Relaxed structures from a DFT study of interstitial H in amorphous Ga-Zn oxide (Ga:Zn = 1:1)

They can include metastable forms and reference structures, such as a clean host or a free molecule. Learned potentials proposed many of the starting structures, and made any amorphous part.

A periodic cell (Ga36HO90Zn36, charge +1), relaxed in HSE06:
163
Lattice="12.6629 0 0 0 12.6629 0 0 0 12.6629" pbc="T T T"
Zn 4.128 6.493 0.02
Ga 1.276 5.203 0.088
O 12.018 12.067 0.065
O 0.977 7.011 0.205
Ga 0.555 10.685 0.317
Zn 7.705 12.561 0.279
O 6.543 1.561 0.399
Ga 3.566 9.915 0.439
Zn 2.317 0.495 0.47
O 9.268 0.926 0.507
O 3.534 1.992 0.545
O 2.298 11.206 0.496
H 6.203 10.862 0.881
Ga 12.322 7.914 1.091
Ga 10.888 0.424 1.166
O 11.885 1.974 1.247
O 7.937 3.827 1.312
O 0.42 4.179 1.411
O 8.863 6.367 1.39
O 6.972 11.034 1.448
Ga 6.987 6.252 1.477
Ga 7.806 9.323 1.478
Ga 9.546 4.597 1.623
O 0.396 9.502 1.706
O 4.168 6.5 2.027
O 6.563 8.074 1.984
O 3.772 9.34 2.132
O 1.399 0.641 2.201
Zn 6.816 2.584 2.214
Ga 3.75 2.293 2.336
O 5.101 3.47 2.439
O 11.6 6.912 2.39
Ga 0.624 2.38 2.464
O 9.343 9.212 2.482
O 10.448 12.211 2.713
Ga 4.888 8.036 2.771
O 4.234 0.565 2.913
O 10.563 4.242 3.043
Zn 12.298 5.198 2.999
Zn 9.848 7.309 3.03
Zn 1.882 9.367 2.971
O 2.303 3.073 3.083
Ga 4.625 5.087 3.143
O 6.449 5.614 3.135
Zn 5.917 12.467 3.445
Ga 10.143 10.539 3.489
Ga 2.547 12.651 3.465
O 7.295 1.19 3.554
Zn 9.101 0.425 3.899
O 2.518 10.887 3.994
O 12.583 2.501 4.201
O 8.899 6.432 4.385
O 1.385 8.127 4.365
O 5.958 10.961 4.537
Ga 7.56 5.273 4.582
O 4.849 8.261 4.587
O 11.492 10.027 4.599
O 8.832 11.258 4.589
Zn 10.179 3.3 4.701
O 3.727 5.28 4.701
O 8.115 3.542 4.752
O 0.634 5.267 4.794
Zn 1.592 3.463 4.876
Zn 4.237 10.199 4.861
O 2.263 0.648 5.143
Zn 2.286 6.539 5.077
Ga 12.472 8.555 5.149
Ga 7.004 2.166 5.239
Zn 12.294 1.037 5.313
O 10.216 1.33 5.325
O 5.268 2.578 5.38
O 11.204 7.263 5.39
Ga 7.464 10.517 5.545
Ga 6.109 7.696 5.845
O 7.696 8.678 5.758
Zn 1.801 11.474 5.805
Zn 3.806 1.43 5.983
Ga 11.977 5.699 6.019
O 6.569 5.913 6.015
Zn 9.259 7.456 5.963
Zn 4.421 4.223 6.185
O 10.79 4.327 6.262
O 0.09 12.177 6.357
O 7.613 0.905 6.455
O 2.648 3.131 6.462
Zn 11.398 10.744 6.485
O 3.252 10.422 6.568
Ga 9.422 0.636 6.872
O 2.502 7.032 6.986
O 12.592 9.179 6.953
O 4.618 0.129 7.14
O 7.119 10.998 7.277
O 9.974 11.611 7.342
O 5.356 8.187 7.449
Zn 3.361 8.669 7.418
Ga 9.809 4.737 7.744
O 9.345 6.556 7.726
Ga 6.359 12.646 7.692
O 8.283 3.79 7.839
Zn 6.842 5.036 7.838
O 12.267 6.16 7.783
O 5.087 4.248 7.96
Zn 0.588 0.139 8.145
O 0.288 2.109 8.106
Ga 1.858 3.03 8.096
Ga 3.746 11.356 8.142
Ga 12.463 7.932 8.284
Zn 6.581 9.516 8.481
O 9.731 1.297 8.608
Ga 2.296 6.319 8.631
O 2.393 12.435 8.786
O 1.648 4.633 8.944
O 6.517 1.272 9.037
Zn 5.147 2.632 8.973
Zn 5.273 6.878 8.961
Zn 8.125 2.332 9.122
O 3.172 9.687 9.111
O 5.376 11.232 9.115
Zn 11.351 2.257 9.212
Zn 10.255 11.905 9.226
Ga 9.406 7.531 9.268
O 3.135 2.505 9.379
O 10.714 4.278 9.371
O 11.075 8.392 9.438
O 8.169 8.818 9.505
Zn 12.545 5.121 9.594
O 6.877 5.996 9.616
O 1.047 7.374 9.557
O 12.099 12.345 9.582
O 3.701 6.235 9.777
O 5.703 8.491 10.107
Ga 2.82 0.87 10.162
Zn 3.406 4.375 10.473
Ga 4.182 9.28 10.539
O 9.363 6.44 10.818
O 10.123 10.786 10.777
Ga 5.611 11.879 10.793
O 8.214 3.483 10.855
Ga 9.665 4.631 10.882
O 5.169 3.409 10.953
Zn 6.564 4.716 11.027
Ga 11.352 9.473 10.962
Zn 8.333 10.149 10.95
O 4.443 0.603 11.053
Zn 7.035 7.519 11.07
Ga 12.415 0.412 11.188
O 11.499 2.006 11.167
Zn 1.482 8.077 11.286
O 7.336 11.768 11.251
O 1.515 0.851 11.415
O 0.164 4.508 11.439
O 0.458 9.78 11.368
O 4.795 10.545 11.878
O 3.337 8.38 11.994
Ga 5.017 2.031 12.154
O 3 5.014 12.267
O 8.057 8.766 12.391
Zn 8.368 2.514 12.541
Ga 11.918 3.262 12.52
O 6.197 6.157 12.463
Zn 9.514 7.399 12.523
O 11.07 8.435 12.491
O 10.309 4.241 12.596

A periodic cell (Ga36HO90Zn36, charge +1), relaxed in r2SCAN:
163
Lattice="12.6629 0 0 0 12.6629 0 0 0 12.6629" pbc="T T T"
Zn 4.162 6.561 -0.001
Ga 1.253 5.246 0.143
O 12.032 12.073 0.058
O 0.879 7.036 0.245
Ga 0.592 10.709 0.321
Zn 7.626 12.407 0.304
Zn 2.39 0.463 0.437
O 9.267 0.816 0.437
O 6.558 1.518 0.377
Ga 3.713 9.943 0.406
O 2.352 11.181 0.369
O 3.545 2.018 0.51
Ga 12.214 7.959 1.122
Ga 10.87 0.404 1.167
O 11.878 1.971 1.249
O 7.986 3.74 1.236
O 0.418 4.193 1.44
O 8.802 6.417 1.379
Ga 6.926 6.424 1.462
Ga 9.512 4.623 1.598
O 0.335 9.54 1.716
Ga 7.725 9.64 1.8
O 7.308 11.379 1.897
O 4.269 6.511 1.98
O 6.541 8.221 2.041
O 3.648 9.267 2.11
O 1.432 0.598 2.16
Zn 6.855 2.539 2.177
Ga 3.801 2.258 2.317
Ga 0.653 2.336 2.439
O 11.569 6.933 2.445
O 5.15 3.446 2.455
O 9.361 9.23 2.577
Ga 4.84 8.086 2.808
O 10.525 12.242 2.779
O 4.308 0.535 2.892
O 10.514 4.267 3.044
Zn 12.258 5.188 3.01
Zn 9.799 7.337 3.027
Zn 1.847 9.368 2.962
O 2.333 3.032 3.068
Ga 4.679 5.082 3.098
O 6.495 5.639 3.092
Zn 6.066 12.283 3.138
Ga 2.61 12.648 3.435
O 7.291 1.206 3.561
Ga 10.186 10.568 3.557
Zn 9.052 0.407 3.838
O 2.52 10.889 3.985
O 12.579 2.475 4.165
O 8.932 6.431 4.413
O 1.406 8.124 4.392
Ga 7.584 5.271 4.546
O 3.744 5.305 4.631
O 4.837 8.282 4.634
O 5.998 10.979 4.561
Zn 10.142 3.298 4.695
O 11.548 10.04 4.654
O 8.905 11.288 4.703
O 8.101 3.543 4.802
O 0.65 5.231 4.771
Zn 1.581 3.376 4.863
Zn 4.268 10.29 4.851
Zn 2.276 6.502 5.026
O 2.295 0.679 5.11
Zn 12.198 0.999 5.237
Ga 6.991 2.115 5.226
Ga 12.5 8.554 5.192
O 10.184 1.341 5.315
O 5.28 2.607 5.491
O 11.242 7.257 5.486
Ga 7.481 10.567 5.608
O 7.734 8.7 5.785
Zn 1.799 11.514 5.783
Ga 6.148 7.731 5.851
Zn 3.845 1.395 5.965
Ga 12.028 5.669 6.029
O 6.575 5.916 5.985
Zn 9.291 7.477 5.973
Zn 4.373 4.25 6.113
O 10.833 4.302 6.267
O 0.088 12.216 6.347
O 7.581 0.859 6.471
O 2.643 3.175 6.468
O 3.236 10.417 6.528
Zn 11.42 10.752 6.531
Ga 9.392 0.622 6.857
O 2.58 6.916 6.969
O 12.632 9.18 7.008
O 4.574 0.089 7.15
Zn 3.348 8.631 7.244
O 7.091 10.985 7.359
O 9.985 11.613 7.367
O 5.374 8.094 7.504
Zn 6.947 4.914 7.675
O 9.375 6.532 7.732
O 8.366 3.729 7.829
Ga 9.874 4.716 7.761
O 12.41 6.103 7.806
Ga 6.299 12.648 7.777
O 5.008 4.44 7.927
Zn 0.582 0.218 8.117
Ga 1.888 3.074 8.114
O 0.295 2.209 8.155
Ga 3.715 11.289 8.159
Ga 12.47 7.911 8.31
Zn 5.148 6.377 8.511
O 9.726 1.302 8.612
Zn 6.455 9.546 8.558
Ga 2.275 6.391 8.675
O 2.332 12.35 8.789
O 6.456 1.423 8.969
Zn 5.108 2.758 8.96
O 3.16 9.562 8.995
O 1.863 4.656 9.118
Zn 8.128 2.312 9.161
Zn 11.34 2.257 9.243
O 5.321 11.284 9.158
Zn 10.262 11.973 9.238
Ga 9.441 7.521 9.262
O 3.141 2.432 9.38
O 10.739 4.345 9.426
O 6.749 5.817 9.515
O 11.083 8.358 9.466
O 8.144 8.748 9.539
Zn 12.616 5.102 9.645
O 1.005 7.351 9.647
O 12.095 12.457 9.573
O 3.744 6.753 9.756
Ga 2.839 0.761 10.154
Ga 4.021 8.57 10.228
O 5.784 8.851 10.386
Zn 6.934 7.366 10.625
Zn 3.172 4.066 10.685
O 10.121 10.794 10.735
O 9.191 6.475 10.838
Zn 8.301 10.268 10.781
O 8.209 3.484 10.875
Ga 9.638 4.668 10.921
O 5.097 3.385 10.969
Ga 11.317 9.475 10.989
Ga 5.54 11.591 10.959
O 4.418 0.458 11.081
Zn 6.536 4.659 11.1
O 7.344 11.857 11.134
Ga 12.423 0.46 11.213
O 11.454 2.036 11.192
O 1.526 0.913 11.411
O 0.277 4.433 11.445
Zn 1.433 8.107 11.38
O 0.414 9.77 11.385
O 3.338 8.389 11.984
Ga 5.041 1.904 12.111
O 2.975 5.127 12.235
H 6.984 9.07 12.348
O 6.216 6.246 12.398
Zn 8.378 2.383 12.499
Ga 11.916 3.276 12.542
Zn 9.316 7.5 12.519
O 10.932 8.453 12.512
O 5.223 10.66 12.484
O 10.387 4.386 12.599
O 7.939 9.107 12.571

A periodic cell (Ga36HO90Zn36, charge +1), relaxed in HSE06:
163
Lattice="12.6629 0 0 0 12.6629 0 0 0 12.6629" pbc="T T T"
Zn 4.158 6.555 0.005
Ga 1.245 5.248 0.143
O 12.038 12.076 0.06
O 0.871 7.033 0.242
Ga 0.585 10.704 0.321
Zn 7.628 12.411 0.303
Zn 2.401 0.452 0.432
O 9.278 0.806 0.422
O 6.56 1.522 0.371
Ga 3.699 9.933 0.399
O 2.342 11.169 0.37
O 3.559 2.009 0.501
Ga 12.213 7.957 1.12
Ga 10.871 0.403 1.166
O 8.001 3.722 1.249
O 11.885 1.964 1.255
O 0.416 4.191 1.435
O 8.795 6.405 1.379
Ga 6.921 6.428 1.465
Ga 9.512 4.619 1.602
O 0.334 9.534 1.71
Ga 7.728 9.636 1.798
O 7.293 11.366 1.884
O 4.287 6.51 1.982
O 6.546 8.22 2.045
O 3.644 9.25 2.097
O 1.45 0.598 2.156
Zn 6.841 2.541 2.173
Ga 3.798 2.258 2.304
Ga 0.658 2.32 2.443
O 11.564 6.93 2.435
O 5.138 3.449 2.456
O 9.358 9.235 2.578
Ga 4.843 8.089 2.801
O 10.517 12.237 2.772
O 4.311 0.54 2.877
Zn 12.253 5.185 3.006
Zn 9.797 7.336 3.022
Zn 1.845 9.365 2.965
O 2.333 3.028 3.053
O 10.507 4.268 3.051
Ga 4.681 5.083 3.1
O 6.498 5.629 3.087
Zn 6.074 12.283 3.142
Ga 2.625 12.646 3.427
O 7.296 1.212 3.564
Ga 10.182 10.569 3.556
Zn 9.055 0.404 3.85
O 2.532 10.891 3.975
O 12.599 2.461 4.165
O 8.922 6.443 4.413
O 1.39 8.126 4.394
Ga 7.579 5.282 4.547
O 3.746 5.309 4.628
O 4.853 8.29 4.623
O 5.998 10.993 4.576
Zn 10.118 3.319 4.712
O 11.54 10.037 4.651
O 8.899 11.282 4.698
O 8.087 3.556 4.813
O 0.643 5.231 4.777
Zn 1.587 3.378 4.853
Zn 4.272 10.286 4.856
Zn 2.265 6.5 5.036
O 2.319 0.674 5.096
Zn 12.18 1.001 5.242
Ga 6.993 2.116 5.224
Ga 12.488 8.553 5.196
O 10.178 1.348 5.321
O 5.286 2.603 5.486
O 11.239 7.255 5.49
Ga 7.479 10.572 5.614
O 7.729 8.71 5.795
Zn 1.815 11.524 5.771
Ga 6.148 7.74 5.852
Zn 3.857 1.389 5.964
Ga 12.026 5.673 6.032
O 6.584 5.933 5.985
Zn 9.282 7.471 5.981
Zn 4.37 4.237 6.107
O 10.831 4.313 6.276
O 0.104 12.223 6.347
O 7.585 0.867 6.47
O 2.64 3.173 6.469
O 3.241 10.422 6.532
Zn 11.434 10.763 6.523
Ga 9.389 0.625 6.862
O 2.569 6.927 6.974
O 12.613 9.171 7.01
O 4.578 0.09 7.158
Zn 3.349 8.637 7.257
O 7.098 10.996 7.363
O 9.998 11.624 7.361
O 5.37 8.097 7.498
Zn 6.954 4.927 7.675
O 9.382 6.533 7.744
O 8.373 3.746 7.841
Ga 9.882 4.721 7.774
O 12.412 6.105 7.805
Ga 6.299 12.65 7.777
O 5.02 4.443 7.916
Zn 0.591 0.224 8.121
Ga 1.893 3.079 8.115
O 0.305 2.215 8.159
Ga 3.717 11.292 8.16
Ga 12.455 7.907 8.31
Zn 5.134 6.376 8.507
O 9.726 1.306 8.608
Zn 6.454 9.546 8.555
Ga 2.257 6.395 8.672
O 2.342 12.357 8.79
O 6.46 1.43 8.955
Zn 5.107 2.763 8.962
O 3.157 9.572 9
O 1.862 4.659 9.114
Zn 8.132 2.318 9.155
O 5.32 11.284 9.155
Zn 10.274 11.975 9.233
Zn 11.35 2.235 9.253
Ga 9.434 7.513 9.275
O 3.139 2.436 9.382
O 10.743 4.343 9.431
O 6.735 5.826 9.514
O 11.076 8.346 9.472
Zn 12.616 5.097 9.649
O 0.995 7.357 9.639
O 8.139 8.736 9.552
O 12.09 12.497 9.578
O 3.728 6.764 9.739
Ga 2.848 0.765 10.151
Ga 4.014 8.572 10.223
O 5.772 8.849 10.377
Zn 6.918 7.369 10.623
Zn 3.172 4.066 10.69
O 10.126 10.779 10.716
O 9.198 6.459 10.84
Zn 8.309 10.259 10.796
O 8.217 3.485 10.879
Ga 9.648 4.658 10.926
O 5.099 3.387 10.969
Ga 11.311 9.462 10.991
Ga 5.538 11.585 10.953
O 4.427 0.461 11.069
Zn 6.544 4.659 11.094
O 7.337 11.839 11.141
Ga 12.435 0.468 11.225
O 11.477 2.043 11.206
O 1.539 0.897 11.407
Zn 1.425 8.105 11.377
O 0.401 9.766 11.391
O 0.27 4.439 11.452
O 3.331 8.386 11.973
Ga 5.048 1.901 12.101
O 2.964 5.13 12.237
O 6.218 6.244 12.404
H 6.985 9.073 12.352
Zn 8.383 2.382 12.507
Zn 9.32 7.482 12.519
O 10.93 8.445 12.512
O 5.195 10.652 12.463
Ga 11.923 3.281 12.557
O 10.386 4.375 12.606
O 7.935 9.096 12.575

A periodic cell (Ga36HO90Zn36, charge -1), relaxed in r2SCAN:
163
Lattice="12.6629 0 0 0 12.6629 0 0 0 12.6629" pbc="T T T"
Zn 4.154 6.507 0.013
Ga 1.336 5.175 0.111
O 12.035 12.057 0.056
O 1 6.981 0.264
Ga 0.539 10.646 0.317
O 6.544 1.52 0.382
Zn 7.655 12.437 0.391
Zn 2.351 0.457 0.45
O 9.257 0.852 0.52
O 3.547 1.972 0.533
Ga 3.589 9.91 0.462
O 2.277 11.174 0.539
Ga 12.309 7.865 1.129
Ga 10.888 0.398 1.17
O 11.909 1.949 1.261
O 7.979 3.731 1.284
O 0.466 4.159 1.442
O 8.84 6.349 1.439
Ga 6.968 6.334 1.519
Ga 9.534 4.576 1.618
Ga 7.724 9.48 1.558
O 0.36 9.479 1.728
O 7.112 11.184 1.748
O 4.16 6.486 2.032
O 6.542 8.123 2.051
O 1.45 0.622 2.198
Zn 6.853 2.515 2.197
O 3.731 9.318 2.159
Ga 3.824 2.22 2.332
O 5.148 3.44 2.429
O 11.588 6.888 2.449
Ga 0.69 2.365 2.452
O 9.334 9.169 2.513
O 10.49 12.149 2.709
Ga 4.856 8.025 2.808
O 4.322 0.485 2.888
O 10.575 4.221 3.028
Zn 12.299 5.166 3.026
Zn 1.848 9.358 2.994
O 2.387 3.05 3.076
Ga 4.617 5.047 3.128
O 6.437 5.612 3.15
Zn 9.818 7.302 3.074
Zn 6.082 12.188 3.126
O 7.283 1.131 3.532
Ga 10.144 10.492 3.509
Ga 2.624 12.625 3.453
Zn 9.069 0.362 3.812
O 2.516 10.868 4.004
O 12.654 2.512 4.186
O 8.897 6.38 4.422
O 1.362 8.139 4.42
Zn 10.173 3.264 4.646
Ga 7.542 5.23 4.599
O 4.804 8.248 4.628
O 5.976 10.944 4.581
O 3.703 5.266 4.683
O 11.488 10.051 4.673
O 8.883 11.235 4.656
O 8.109 3.503 4.758
O 0.627 5.255 4.803
Zn 1.651 3.469 4.864
Zn 4.255 10.229 4.875
O 2.313 0.643 5.129
O 10.249 1.308 5.13
Zn 2.265 6.529 5.083
Zn 12.305 1.021 5.239
Ga 6.991 2.095 5.197
Ga 12.447 8.572 5.223
O 5.287 2.618 5.413
O 11.187 7.26 5.442
Ga 7.484 10.491 5.567
O 7.718 8.634 5.779
Zn 1.796 11.484 5.802
Ga 6.106 7.694 5.852
Zn 3.854 1.427 5.966
Ga 11.941 5.669 6.037
O 6.515 5.888 6.015
Zn 9.24 7.33 6.054
Zn 4.457 4.281 6.197
O 10.741 4.309 6.211
O 0.09 12.193 6.333
O 7.663 0.893 6.441
O 2.708 3.151 6.442
O 3.237 10.415 6.559
Zn 11.328 10.813 6.554
Ga 9.521 0.818 6.789
O 2.558 7.002 6.983
O 12.536 9.211 7.026
O 4.654 0.096 7.1
O 7.175 10.972 7.311
Zn 3.375 8.659 7.391
O 5.37 8.195 7.467
O 10.047 11.86 7.462
Ga 6.403 12.634 7.688
Ga 9.758 4.327 7.76
O 12.407 6.123 7.758
O 9.327 6.358 7.756
Zn 6.808 5.133 7.882
O 10.011 2.14 7.985
O 8.063 3.763 7.99
O 5.002 4.365 8.02
Zn 0.568 0.15 8.129
O 0.415 2.124 8.131
Ga 1.963 3.051 8.096
Ga 3.762 11.353 8.126
Ga 12.436 7.893 8.302
Zn 6.6 9.521 8.525
Ga 2.302 6.34 8.648
O 2.38 12.413 8.766
Zn 5.245 2.698 8.933
O 6.516 1.284 9.008
O 1.733 4.63 9.009
Zn 5.262 6.901 8.986
O 3.149 9.666 9.075
O 5.385 11.237 9.106
Zn 8.265 2.151 9.178
Zn 11.47 2.228 9.234
Ga 9.343 7.384 9.268
O 3.227 2.491 9.364
O 10.752 4.335 9.426
Zn 10.044 12.088 9.428
O 11.037 8.251 9.462
O 8.177 8.758 9.53
O 11.973 12.531 9.543
Zn 12.579 5.08 9.597
O 1.041 7.373 9.587
O 6.861 6.043 9.675
O 3.684 6.326 9.847
H 8.998 0.634 9.866
Ga 2.851 0.863 10.128
O 5.696 8.525 10.13
Zn 3.464 4.407 10.459
Ga 4.12 9.242 10.527
O 10.156 10.703 10.793
Ga 5.609 11.841 10.814
O 8.253 3.466 10.892
Ga 9.691 4.634 10.925
O 9.285 6.429 10.905
O 4.46 0.597 11.04
O 5.21 3.434 10.955
Ga 11.342 9.366 10.953
Zn 8.35 10.118 10.974
Zn 6.64 4.712 11.056
Zn 7.025 7.558 11.117
Ga 12.422 0.423 11.198
O 11.519 2.033 11.195
Zn 1.484 8.028 11.328
O 7.311 11.685 11.321
O 1.541 0.811 11.393
O 0.451 9.731 11.367
O 0.242 4.477 11.453
O 4.653 10.556 11.793
O 3.332 8.344 12.029
Ga 5.036 2.027 12.129
O 3.061 4.992 12.286
Zn 8.369 2.399 12.499
O 6.202 6.181 12.494
O 11.076 8.355 12.505
O 8.016 8.811 12.478
Ga 11.949 3.27 12.552
O 10.389 4.311 12.629
Zn 9.446 7.438 12.593

A periodic cell (Ga36HO90Zn36, charge -1), relaxed in HSE06:
163
Lattice="12.6629 0 0 0 12.6629 0 0 0 12.6629" pbc="T T T"
Zn 4.153 6.504 0.023
Ga 1.331 5.175 0.115
O 12.041 12.057 0.056
O 0.995 6.977 0.263
Ga 0.537 10.643 0.315
Zn 2.362 0.449 0.444
O 6.546 1.523 0.375
Zn 7.654 12.436 0.384
O 9.269 0.834 0.499
O 3.562 1.964 0.523
Ga 3.579 9.902 0.457
O 2.273 11.163 0.537
Ga 12.309 7.864 1.126
Ga 10.891 0.394 1.167
O 11.914 1.942 1.261
O 8.003 3.705 1.293
O 0.465 4.152 1.439
O 8.835 6.34 1.438
Ga 6.967 6.348 1.52
Ga 9.537 4.573 1.62
Ga 7.728 9.481 1.561
O 0.361 9.474 1.72
O 7.117 11.181 1.745
O 4.176 6.489 2.038
O 6.545 8.129 2.056
O 3.728 9.304 2.147
O 1.467 0.624 2.19
Zn 6.84 2.519 2.19
Ga 3.82 2.222 2.319
O 5.137 3.441 2.434
O 11.588 6.885 2.439
Ga 0.693 2.353 2.452
O 9.334 9.175 2.515
O 10.489 12.149 2.707
Ga 4.86 8.031 2.807
O 4.324 0.49 2.87
O 10.568 4.224 3.034
Zn 12.295 5.163 3.022
Zn 1.843 9.356 2.998
O 2.385 3.045 3.063
Ga 4.622 5.05 3.131
O 6.443 5.604 3.139
Zn 9.819 7.302 3.066
Zn 6.089 12.191 3.124
Ga 2.636 12.624 3.441
O 7.288 1.139 3.533
Ga 10.142 10.496 3.509
Zn 9.071 0.359 3.823
O 2.527 10.87 3.992
O 0.007 2.493 4.181
O 8.888 6.395 4.42
O 1.348 8.141 4.424
Ga 7.539 5.245 4.596
O 4.824 8.258 4.622
O 5.978 10.959 4.59
Zn 10.144 3.287 4.663
O 3.707 5.272 4.68
O 11.48 10.047 4.671
O 8.879 11.231 4.651
O 8.093 3.518 4.765
O 0.621 5.25 4.808
Zn 1.651 3.459 4.855
Zn 4.26 10.231 4.878
O 2.337 0.636 5.112
O 10.24 1.319 5.138
Zn 2.253 6.525 5.093
Zn 12.276 1.018 5.24
Ga 6.993 2.098 5.191
Ga 12.437 8.572 5.228
O 5.291 2.609 5.409
O 11.187 7.257 5.443
Ga 7.481 10.5 5.572
O 7.713 8.648 5.792
Zn 1.81 11.495 5.788
Ga 6.109 7.704 5.858
Zn 3.862 1.42 5.966
Ga 11.941 5.671 6.038
O 6.527 5.907 6.012
Zn 9.237 7.333 6.056
Zn 4.446 4.261 6.191
O 10.738 4.32 6.224
O 0.103 12.196 6.333
O 7.665 0.901 6.434
O 2.7 3.141 6.444
O 3.244 10.422 6.561
Zn 11.339 10.819 6.553
Ga 9.517 0.823 6.797
O 2.547 7.013 6.988
O 12.519 9.201 7.029
O 4.658 0.098 7.113
O 7.172 10.983 7.312
Zn 3.375 8.665 7.396
O 5.368 8.195 7.468
O 10.051 11.866 7.455
Ga 6.408 12.644 7.68
Ga 9.766 4.358 7.775
O 12.407 6.128 7.753
O 9.339 6.372 7.765
Zn 6.806 5.122 7.876
O 10.009 2.132 7.992
O 8.084 3.78 7.999
O 5.01 4.355 8.006
Zn 0.575 0.15 8.135
O 0.422 2.119 8.139
Ga 1.961 3.049 8.096
Ga 3.766 11.354 8.128
Ga 12.424 7.889 8.305
Zn 6.595 9.521 8.524
Ga 2.283 6.337 8.64
O 2.391 12.416 8.766
Zn 5.238 2.696 8.94
O 6.523 1.29 8.992
O 1.721 4.628 8.995
Zn 5.251 6.905 8.996
O 3.144 9.669 9.078
O 5.378 11.225 9.11
Zn 8.267 2.162 9.178
Zn 11.469 2.212 9.234
Ga 9.339 7.387 9.279
O 3.219 2.493 9.368
O 10.754 4.34 9.434
Zn 10.054 12.079 9.423
O 11.031 8.249 9.466
O 8.166 8.752 9.541
Zn 12.58 5.083 9.606
O 1.027 7.366 9.585
O 11.976 12.541 9.552
O 6.848 6.042 9.668
O 3.667 6.318 9.826
H 9.002 0.63 9.885
Ga 2.857 0.864 10.126
O 5.682 8.524 10.136
Zn 3.46 4.411 10.461
Ga 4.115 9.254 10.525
O 10.157 10.689 10.785
Ga 5.604 11.832 10.812
O 8.26 3.473 10.9
Ga 9.696 4.633 10.931
O 9.281 6.424 10.907
O 4.471 0.599 11.025
O 5.21 3.436 10.956
Ga 11.339 9.358 10.957
Zn 8.353 10.113 10.989
Zn 6.644 4.713 11.053
Zn 7.017 7.559 11.111
Ga 12.431 0.426 11.204
O 11.545 2.038 11.199
Zn 1.479 8.024 11.325
O 7.298 11.671 11.325
O 1.552 0.793 11.387
O 0.441 9.725 11.372
O 0.239 4.481 11.463
O 4.636 10.562 11.792
O 3.328 8.348 12.02
Ga 5.044 2.022 12.119
O 3.051 5.001 12.285
Zn 8.379 2.393 12.503
O 6.206 6.185 12.5
O 11.076 8.346 12.503
O 8.017 8.805 12.488
Ga 11.953 3.272 12.559
O 10.392 4.306 12.633
Zn 9.445 7.433 12.594
